Relaxed surfaces of HoNaGe2Te4 (R-3m)

Miller indices refer to the conventional cell with roughly a = 4.3 Å, c = 43.8 Å. A slab's termination, or an adsorbate's site, needn't be the most stable one. Unless it was free, the lattice is the bulk crystal's, which may come from another functional.

A (01-18) slab (8 Ge, 4 Ho, 4 Na and 16 Te atoms), relaxed in r2SCAN+rVV10 with the first 16 atoms held:
32
Lattice="4.2549 0 0 0 17.8527 0 0 0 24.81" pbc="T T F"
Te 2.127 2.456 10.746
Ge 0 9.201 10.78
Te 2.127 15.978 10.834
Na 0 4.87 10.867
Te 2.127 11.615 10.9
Ho 0 13.796 10.867
Ge 0 0.539 10.954
Te 2.127 7.284 10.987
Te 0 0.428 13.823
Na 2.127 2.842 13.943
Ge 2.127 7.173 13.856
Ho 2.127 11.768 13.943
Te 0 13.95 13.91
Te 0 9.587 13.976
Ge 2.127 16.363 14.03
Te 0 5.256 14.064
Te 0 0.127 7.682
Te 0 4.55 7.765
Na 2.127 6.825 7.837
Te 0 13.717 7.844
Ge 2.127 2.723 7.942
Ho 2.127 15.958 7.91
Te 0 9.396 7.986
Ge 2.127 11.279 8.084
Ge 0 14.286 16.726
Te 2.127 16.169 16.824
Ge 0 4.988 16.868
Ho 0 9.606 16.9
Na 0 0.887 16.973
Te 2.127 3.162 17.045
Te 2.127 11.848 16.966
Te 2.127 7.585 17.128

A (0 1 -1 11) slab (16 Ge, 8 Ho, 8 Na and 32 Te atoms), relaxed in r2SCAN+rVV10 with the first 22 atoms held:
64
Lattice="8.5098 0 0 2.1275 20.1175 0 0 0 26.2605" pbc="T T F"
Te 2.127 0.633 11.464
Te 6.382 0.633 11.464
Ho 4.255 2.794 11.765
Ho 8.51 2.794 11.765
Te 2.127 4.955 12.066
Te 6.382 4.955 12.066
Ge 4.255 7.322 12.554
Ge 8.51 7.322 12.554
Te 2.127 9.248 12.642
Te 6.382 9.248 12.642
Na 4.255 11.615 13.13
Na 8.51 11.615 13.13
Te 2.127 13.983 13.618
Te 6.382 13.983 13.618
Ge 4.255 15.909 13.707
Ge 8.51 15.909 13.707
Te 2.127 18.276 14.194
Te 6.382 18.276 14.194
Ho 2.127 0.319 14.495
Ho 6.382 0.319 14.495
Te 4.255 2.48 14.796
Te 8.51 2.48 14.796
Na 8.511 16.912 7.689
Te 2.161 19.011 8.218
Te 6.348 19.007 8.218
Ge 6.38 0.66 8.636
Ge 2.122 0.791 8.655
Te 4.246 3.206 8.748
Te 8.517 3.185 8.765
Ho 2.117 5.373 9.195
Ho 6.388 5.368 9.193
Te 8.503 7.414 9.197
Te 4.258 7.41 9.466
Ge 2.113 9.896 9.907
Ge 6.39 9.891 9.907
Te 4.25 11.706 9.954
Te 8.505 11.737 9.957
Na 2.154 13.885 10.476
Na 6.35 13.886 10.477
Te 8.513 16.342 10.685
Te 4.256 16.361 10.8
Ge 2.134 18.186 10.887
Ge 6.378 18.185 10.885
Ge 2.121 5.045 15.374
Ge 6.386 5.046 15.375
Te 8.509 6.869 15.46
Te 4.252 6.888 15.575
Na 2.101 9.345 15.784
Na 6.415 9.344 15.784
Te 4.26 11.494 16.304
Te 8.515 11.525 16.306
Ge 2.142 13.335 16.353
Ge 6.375 13.34 16.354
Te 8.507 15.821 16.794
Te 4.261 15.817 17.064
Ho 2.138 17.858 17.066
Ho 6.377 17.863 17.067
Te 4.248 20.046 17.495
Te 8.519 20.024 17.513
Ge 8.515 2.322 17.605
Ge 4.258 2.453 17.624
Te 2.094 4.22 18.043
Te 6.417 4.223 18.042
Na 4.254 6.319 18.571

A (12-38) slab (16 Ge, 8 Ho, 8 Na and 32 Te atoms), relaxed in r2SCAN+rVV10:
64
Lattice="11.2574 0 0 3.2164 15.3609 0 0 0 24.9056" pbc="T T F"
Te 4.956 1.479 7.52
Te 12.763 13.251 7.653
Te 11.183 5.242 7.758
Te 6.451 9.381 7.836
Ge 2.079 3.543 7.932
Na 8.832 7.314 7.868
Ge 4.28 10.986 7.954
Ho 10.368 14.987 8.009
Te 0.836 1.248 8.944
Te 7.205 4.919 8.978
Na 4.868 7.05 9.122
Te 2.451 9.298 9.112
Te 8.76 12.859 9.127
Ho 6.546 14.968 9.141
Ge 9.598 3.552 9.161
Ge 11.518 11.15 9.247
Ge 5.681 2.981 10.219
Ho 13.679 14.379 10.242
Te 3.195 4.503 10.298
Na 12.064 6.679 10.338
Te 4.884 12.595 10.267
Ge 7.236 10.14 10.358
Te 8.046 0.839 10.491
Te 9.679 8.791 10.511
Na 8.047 6.351 11.675
Ge 3.293 9.908 11.73
Te 4.034 0.539 11.822
Ge 1.612 2.677 11.805
Te 10.441 4.215 11.801
Te 12.112 12.21 11.774
Ho 9.622 14.009 11.813
Te 5.617 8.395 11.896
Te 6.444 3.935 13.01
Te 11.207 0.12 13.131
Te 12.878 8.115 13.104
Ge 10.45 9.653 13.101
Te 8.027 11.791 13.083
Ho 5.656 13.682 13.093
Ge 8.768 2.422 13.176
Na 4.015 5.979 13.23
Te 2.382 3.539 14.395
Te 4.016 11.492 14.414
Ge 4.825 2.19 14.547
Na 11.255 5.651 14.567
Te 8.866 7.827 14.608
Te 10.394 15.096 14.638
Ge 6.381 9.349 14.687
Ho 12.857 13.312 14.663
Ge 0.544 1.18 15.658
Ge 2.463 8.778 15.744
Te 9.61 3.032 15.794
Na 7.194 5.28 15.783
Ho 8.732 12.723 15.765
Te 6.518 14.832 15.778
Te 4.857 7.411 15.928
Te 11.225 11.083 15.961
Ho 4.91 12.704 16.896
Ge 7.782 1.344 16.952
Na 3.23 5.016 17.038
Ge 9.983 8.787 16.974
Te 5.61 2.949 17.07
Te 12.136 7.088 17.148
Te 13.772 14.44 17.252
Te 7.106 10.851 17.385

A (0001) slab (4 Ge, 2 Ho, 2 Na and 8 Te atoms), relaxed in r2SCAN+rVV10:
16
Lattice="4.2549 0 0 0 7.3697 0 0 0 30.2451" pbc="T T F"
Na 0 0.015 8.148
Te 0 4.866 9.717
Te 2.127 1.287 9.777
Ge 2.127 6.107 11.175
Ge 0 2.497 11.286
Te 2.127 3.693 13.314
Te 0 7.366 13.332
Ho 2.127 1.228 15.123
Ho 0 4.913 15.123
Te 0 2.46 16.913
Te 2.127 6.133 16.932
Ge 0 7.329 18.959
Ge 2.127 3.719 19.07
Te 2.127 1.169 20.468
Te 0 4.961 20.528
Na 0 2.442 22.097

A (01-15) slab (16 Ge, 8 Ho, 8 Na and 32 Te atoms), relaxed in r2SCAN+rVV10 with the first 26 atoms held:
64
Lattice="8.5098 0 0 2.1275 16.1208 0 0 0 28.9679" pbc="T T F"
Ge 2.127 15.033 11.989
Ge 6.382 15.033 11.989
Te 4.255 12.641 12.332
Te 8.51 12.641 12.332
Ho 2.127 10.506 12.78
Ho 6.382 10.506 12.78
Te 4.255 8.371 13.229
Te 8.51 8.371 13.229
Ge 2.127 5.979 13.572
Ge 6.382 5.979 13.572
Te 4.255 4.136 14.141
Te 8.51 4.136 14.141
Na 2.127 1.743 14.484
Na 6.382 1.743 14.484
Te 2.127 15.471 14.827
Te 6.382 15.471 14.827
Ge 4.255 13.629 15.396
Ge 8.51 13.629 15.396
Te 2.127 11.237 15.739
Te 6.382 11.237 15.739
Ho 4.255 9.102 16.187
Ho 8.51 9.102 16.187
Te 2.127 6.967 16.636
Te 6.382 6.967 16.636
Ge 4.255 4.575 16.979
Ge 8.51 4.575 16.979
Na 6.372 4.365 7.868
Te 4.237 2.287 8.132
Te 8.504 2.287 8.129
Ge 2.118 0.556 8.648
Ge 6.372 0.569 8.635
Te 2.132 14.001 8.874
Te 6.376 14.014 8.881
Ho 4.26 12.073 9.463
Ho 8.503 12.08 9.464
Te 2.124 9.851 9.827
Te 6.384 9.857 9.824
Ge 4.213 7.537 10.533
Ge 8.549 7.539 10.534
Te 2.13 5.653 10.796
Te 6.384 5.674 10.774
Na 4.24 3.142 11.061
Na 8.522 3.142 11.058
Te 2.123 0.73 11.49
Te 6.378 0.728 11.492
Te 2.131 2.759 17.476
Te 6.387 2.757 17.478
Na 4.27 0.345 17.907
Na 8.498 0.344 17.91
Te 4.253 13.934 18.194
Te 8.507 13.955 18.172
Ge 2.088 12.068 18.434
Ge 6.424 12.07 18.435
Te 4.253 9.75 19.144
Te 8.513 9.757 19.141
Ho 2.134 7.527 19.504
Ho 6.377 7.534 19.505
Te 4.261 5.593 20.086
Te 8.505 5.606 20.094
Ge 2.137 2.918 20.333
Ge 6.392 2.931 20.32
Te 4.273 1.2 20.836
Te 8.515 1.2 20.839
Na 4.265 15.242 21.1

A (01-18) slab (12 Ge, 6 Ho, 6 Na and 24 Te atoms), relaxed in r2SCAN+rVV10 with the first 16 atoms held:
48
Lattice="4.2549 0 0 0 17.8527 0 0 0 30.9629" pbc="T T F"
Te 0 0.428 13.823
Na 2.127 2.842 13.943
Ge 2.127 7.173 13.856
Ho 2.127 11.768 13.943
Te 0 13.95 13.91
Te 0 9.587 13.976
Ge 2.127 16.363 14.03
Te 0 5.256 14.064
Ge 0 5.145 16.933
Te 2.127 16.252 16.899
Na 0 0.814 17.02
Ho 0 9.74 17.02
Te 2.127 11.921 16.987
Te 2.127 3.228 17.14
Te 2.127 7.559 17.053
Ge 0 14.335 17.107
Te 0 0.142 7.709
Te 0 4.579 7.698
Na 2.127 6.841 7.789
Te 0 13.739 7.781
Ge 2.127 2.751 7.894
Te 0 9.33 7.996
Ho 2.127 15.934 7.982
Ge 2.127 11.23 8.075
Ge 0 0.505 10.726
Te 2.127 2.405 10.681
Na 0 4.782 10.789
Ge 0 9.074 10.796
Ho 0 13.8 10.819
Te 2.127 11.579 10.852
Te 2.127 15.944 10.917
Te 2.127 7.226 11.001
Te 0 5.564 20.046
Te 0 14.282 19.962
Ho 2.127 7.708 20.144
Te 0 9.929 20.111
Ge 2.127 3.151 20.237
Ge 2.127 12.435 20.167
Na 2.127 16.726 20.174
Te 0 1.251 20.282
Ge 0 10.278 22.888
Ho 0 5.574 22.981
Te 2.127 12.179 22.967
Ge 0 0.905 23.069
Te 2.127 7.769 23.181
Na 0 14.667 23.174
Te 2.127 3.514 23.254
Te 2.127 16.929 23.265

A (0 1 -1 11) slab (24 Ge, 12 Ho, 12 Na and 48 Te atoms), relaxed in r2SCAN+rVV10 with the first 34 atoms held:
96
Lattice="8.5098 0 0 2.1275 20.1175 0 0 0 31.7207" pbc="T T F"
Na 4.255 11.615 13.13
Na 8.51 11.615 13.13
Te 2.127 13.983 13.618
Te 6.382 13.983 13.618
Ge 4.255 15.909 13.707
Ge 8.51 15.909 13.707
Te 2.127 18.276 14.194
Te 6.382 18.276 14.194
Ho 2.127 0.319 14.495
Ho 6.382 0.319 14.495
Te 4.255 2.48 14.796
Te 8.51 2.48 14.796
Ge 2.127 4.847 15.284
Ge 6.382 4.847 15.284
Te 4.255 6.773 15.372
Te 8.51 6.773 15.372
Na 2.127 9.141 15.86
Na 6.382 9.141 15.86
Te 4.255 11.508 16.348
Te 8.51 11.508 16.348
Ge 2.127 13.434 16.437
Ge 6.382 13.434 16.437
Te 4.255 15.801 16.925
Te 8.51 15.801 16.925
Ho 2.127 17.962 17.225
Ho 6.382 17.962 17.225
Te 2.127 0.005 17.526
Te 6.382 0.005 17.526
Ge 4.255 2.372 18.014
Ge 8.51 2.372 18.014
Te 2.127 4.298 18.102
Te 6.382 4.298 18.102
Na 4.255 6.666 18.59
Na 8.51 6.666 18.59
Na 8.508 16.833 7.8
Te 2.156 18.938 8.23
Te 6.352 18.939 8.23
Ge 6.381 0.613 8.604
Ge 2.126 0.744 8.618
Te 4.244 3.202 8.706
Te 8.52 3.204 8.706
Ho 6.38 5.33 9.246
Ho 2.128 5.337 9.257
Te 4.258 7.417 9.282
Te 8.502 7.411 9.28
Ge 2.118 9.942 9.862
Ge 6.385 9.939 9.863
Te 4.251 11.757 9.956
Te 8.507 11.79 9.952
Na 2.157 13.922 10.495
Na 6.345 13.92 10.498
Te 8.51 16.355 10.841
Te 4.255 16.372 10.865
Ge 2.147 18.237 10.939
Ge 6.363 18.236 10.94
Te 2.125 0.583 11.404
Te 6.382 0.596 11.412
Ho 4.256 2.793 11.721
Ho 8.506 2.794 11.716
Te 6.381 4.898 12.146
Te 2.126 4.895 12.154
Ge 4.255 7.343 12.32
Ge 8.508 7.339 12.324
Te 2.123 9.219 12.566
Te 6.383 9.22 12.566
Te 2.127 9.061 19.154
Te 6.387 9.062 19.155
Ge 4.255 10.938 19.401
Ge 8.512 10.942 19.397
Te 2.128 13.383 19.575
Te 6.384 13.386 19.567
Ho 4.253 15.488 19.999
Ho 8.514 15.488 20.005
Te 2.127 17.685 20.309
Te 6.384 17.699 20.317
Ge 2.147 0.045 20.781
Ge 6.363 0.044 20.781
Te 4.254 1.909 20.856
Te 8.51 1.926 20.879
Na 2.165 4.362 21.223
Na 6.353 4.359 21.226
Te 4.258 6.524 21.765
Te 8.512 6.491 21.769
Ge 2.124 8.342 21.858
Ge 6.392 8.339 21.858
Te 4.252 10.864 22.439
Te 8.517 10.87 22.441
Ho 6.382 12.945 22.464
Ho 2.13 12.951 22.474
Te 4.266 15.079 23.015
Te 8.5 15.077 23.015
Ge 6.384 17.537 23.103
Ge 2.129 17.668 23.117
Te 4.286 19.46 23.49
Te 8.482 19.46 23.491
Na 8.512 1.448 23.921
